Relaxed surfaces of CsNb5W4Si18N36 (Amm2)

Miller indices refer to the conventional cell with roughly a = 13.1 Å, b = 8.8 Å, c = 15.2 Å. A slab's termination, or an adsorbate's site, needn't be the most stable one. Unless it was free, the lattice is the bulk crystal's, which may come from another functional.

A (100) slab with O added as an adsorbate (2 Cs, 72 N, 10 Nb, 1 O, 36 Si and 8 W atoms, net moment 1.4 μB), relaxed in RPBE with the first 73 atoms held:
129
Lattice="8.8711 0 0 0.0121 15.3581 0 0 0 29.8326" pbc="T T F"
Cs 0.02 0.009 7.325
N 2.954 1.7 10.149
N 5.92 1.699 10.115
N 8.87 1.696 10.141
N 1.482 4.262 10.139
N 4.438 4.26 10.108
N 7.396 4.259 10.129
N 0.007 6.826 10.134
N 2.959 6.822 10.117
N 5.92 6.821 10.135
N 1.485 9.389 10.1
N 4.44 9.39 10.133
N 7.401 9.39 10.135
N 2.964 11.95 10.123
N 0.009 11.956 10.107
N 5.927 11.952 10.134
N 1.481 14.509 10.138
N 4.45 14.507 10.139
N 7.411 14.51 10.121
Si 5.913 3.414 10.649
Si 1.485 5.976 10.643
Si 4.438 5.969 10.641
Si 0.012 8.537 10.64
Si 2.959 8.533 10.637
Si 1.486 11.088 10.64
Si 7.406 11.093 10.65
Si 1.485 0.856 10.725
Si 4.442 0.855 10.668
Si 7.381 0.859 10.702
Si 2.966 3.419 10.658
Si 8.871 3.423 10.678
Si 7.397 5.972 10.66
Si 5.918 8.531 10.66
Si 4.442 11.091 10.66
Si 2.973 13.643 10.678
Si 5.922 13.648 10.663
Si 8.881 13.637 10.698
N 1.463 0.843 12.438
N 7.366 0.839 12.425
N 4.472 0.872 12.412
N 0.005 3.434 12.415
N 2.993 3.428 12.405
N 5.886 3.388 12.394
N 4.414 5.947 12.387
N 1.485 5.971 12.403
N 7.425 5.956 12.403
N 2.93 8.521 12.384
N 5.909 8.526 12.395
N 0.043 8.554 12.391
N 1.453 11.079 12.385
N 4.446 11.126 12.401
N 7.439 11.119 12.398
N 2.989 13.645 12.413
N 8.856 13.638 12.422
N 5.933 13.66 12.415
Nb 4.409 7.66 13.635
Nb 7.444 7.688 13.65
Nb 3.003 0.009 13.683
Nb 1.511 2.595 13.681
W 4.445 2.564 13.673
Nb 7.358 2.569 13.681
W 0.019 5.128 13.665
W 2.958 5.122 13.658
Nb 5.908 5.083 13.657
W 1.485 7.675 13.651
W 0.015 10.243 13.659
Nb 2.929 10.248 13.652
Nb 5.953 10.274 13.652
Nb 1.478 12.763 13.676
W 4.46 12.807 13.667
W 7.399 12.801 13.675
Nb 8.85 15.339 13.698
W 5.926 15.354 13.681
N 1.476 5.97 14.756
N 1.466 0.847 14.932
N 7.358 0.841 14.943
N 4.472 0.875 14.936
N 0.003 3.435 14.931
N 2.991 3.436 14.938
N 5.882 3.403 14.946
N 4.414 5.965 14.909
N 7.413 5.967 14.914
N 0.036 8.546 14.922
N 2.946 8.515 14.91
N 5.906 8.523 14.893
N 1.456 11.063 14.934
N 4.444 11.116 14.907
N 7.435 11.107 14.919
N 2.993 13.635 14.924
N 8.856 13.627 14.941
N 5.926 13.651 14.926
Si 5.92 8.524 16.638
Si 1.475 0.859 16.679
Si 4.436 0.866 16.696
Si 7.389 0.861 16.699
Si 0.019 3.443 16.696
Si 2.938 3.448 16.708
Si 5.911 3.423 16.704
Si 4.409 5.978 16.662
Si 7.426 5.976 16.678
Si 0.023 8.495 16.692
Si 2.95 8.497 16.669
Si 1.484 11.075 16.693
Si 4.441 11.084 16.66
Si 7.408 11.082 16.679
Si 2.967 13.646 16.677
Si 8.879 13.644 16.696
Si 5.926 13.651 16.693
N 2.958 1.716 17.182
N 5.912 1.714 17.221
N 8.867 1.714 17.183
N 4.432 4.282 17.219
N 7.393 4.272 17.197
N 5.914 6.819 17.161
N 8.864 6.826 17.245
N 1.49 9.37 17.204
N 4.438 9.378 17.163
N 7.401 9.376 17.16
N 0.009 11.935 17.211
N 2.965 11.936 17.188
N 5.924 11.939 17.176
N 1.49 14.5 17.187
N 4.447 14.506 17.186
N 7.4 14.503 17.204
N 1.477 4.26 17.252
N 2.986 6.836 17.254
Si 1.475 5.973 17.914
O 1.557 6.015 19.49
Cs 3.878 6.845 20.549

A (100) slab (2 Cs, 72 N, 10 Nb, 36 Si and 8 W atoms, net moment 1.4 μB), relaxed in RPBE with the first 73 atoms held:
128
Lattice="8.8711 0 0 0.0121 15.3581 0 0 0 29.8326" pbc="T T F"
Cs 0.02 0.009 7.325
N 2.954 1.7 10.149
N 5.92 1.699 10.115
N 8.87 1.696 10.141
N 1.482 4.262 10.139
N 4.438 4.26 10.108
N 7.396 4.259 10.129
N 0.007 6.826 10.134
N 2.959 6.822 10.117
N 5.92 6.821 10.135
N 1.485 9.389 10.1
N 4.44 9.39 10.133
N 7.401 9.39 10.135
N 2.964 11.95 10.123
N 0.009 11.956 10.107
N 5.927 11.952 10.134
N 1.481 14.509 10.138
N 4.45 14.507 10.139
N 7.411 14.51 10.121
Si 5.913 3.414 10.649
Si 1.485 5.976 10.643
Si 4.438 5.969 10.641
Si 0.012 8.537 10.64
Si 2.959 8.533 10.637
Si 1.486 11.088 10.64
Si 7.406 11.093 10.65
Si 1.485 0.856 10.725
Si 4.442 0.855 10.668
Si 7.381 0.859 10.702
Si 2.966 3.419 10.658
Si 8.871 3.423 10.678
Si 7.397 5.972 10.66
Si 5.918 8.531 10.66
Si 4.442 11.091 10.66
Si 2.973 13.643 10.678
Si 5.922 13.648 10.663
Si 8.881 13.637 10.698
N 1.463 0.843 12.438
N 7.366 0.839 12.425
N 4.472 0.872 12.412
N 0.005 3.434 12.415
N 2.993 3.428 12.405
N 5.886 3.388 12.394
N 4.414 5.947 12.387
N 1.485 5.971 12.403
N 7.425 5.956 12.403
N 2.93 8.521 12.384
N 5.909 8.526 12.395
N 0.043 8.554 12.391
N 1.453 11.079 12.385
N 4.446 11.126 12.401
N 7.439 11.119 12.398
N 2.989 13.645 12.413
N 8.856 13.638 12.422
N 5.933 13.66 12.415
Nb 4.409 7.66 13.635
Nb 7.444 7.688 13.65
Nb 3.003 0.009 13.683
Nb 1.511 2.595 13.681
W 4.445 2.564 13.673
Nb 7.358 2.569 13.681
W 0.019 5.128 13.665
W 2.958 5.122 13.658
Nb 5.908 5.083 13.657
W 1.485 7.675 13.651
W 0.015 10.243 13.659
Nb 2.929 10.248 13.652
Nb 5.953 10.274 13.652
Nb 1.478 12.763 13.676
W 4.46 12.807 13.667
W 7.399 12.801 13.675
Nb 8.85 15.339 13.698
W 5.926 15.354 13.681
N 1.468 0.847 14.938
N 7.36 0.842 14.949
N 4.472 0.874 14.941
N 0.005 3.447 14.931
N 2.997 3.44 14.934
N 5.882 3.4 14.947
N 1.491 5.98 14.917
N 4.414 5.959 14.911
N 7.419 5.965 14.919
N 2.937 8.517 14.907
N 5.905 8.523 14.894
N 0.043 8.551 14.92
N 1.456 11.066 14.939
N 4.446 11.112 14.917
N 7.435 11.106 14.927
N 2.995 13.634 14.93
N 5.927 13.65 14.93
N 8.855 13.625 14.946
Si 4.439 5.958 16.634
Si 2.952 8.537 16.631
Si 5.926 8.535 16.607
Si 1.476 0.852 16.673
Si 4.441 0.858 16.693
Si 7.388 0.854 16.696
Si 2.964 3.413 16.683
Si 5.915 3.409 16.693
Si 8.871 3.412 16.673
Si 1.481 5.969 16.67
Si 7.402 5.964 16.655
Si 0.012 8.534 16.664
Si 1.484 11.093 16.684
Si 4.442 11.101 16.654
Si 7.408 11.097 16.674
Si 8.88 13.647 16.692
Si 2.968 13.651 16.673
Si 5.927 13.655 16.69
N 2.96 1.711 17.197
N 5.914 1.71 17.232
N 8.869 1.711 17.2
N 1.485 4.273 17.197
N 4.438 4.277 17.225
N 7.393 4.27 17.209
N 0.008 6.827 17.193
N 2.97 6.831 17.211
N 5.911 6.829 17.194
N 1.491 9.378 17.218
N 4.441 9.375 17.193
N 7.396 9.379 17.184
N 2.966 11.938 17.204
N 5.924 11.941 17.193
N 8.88 11.938 17.224
N 1.491 14.499 17.197
N 4.449 14.505 17.198
N 7.4 14.501 17.215
Cs 4.458 7.696 20
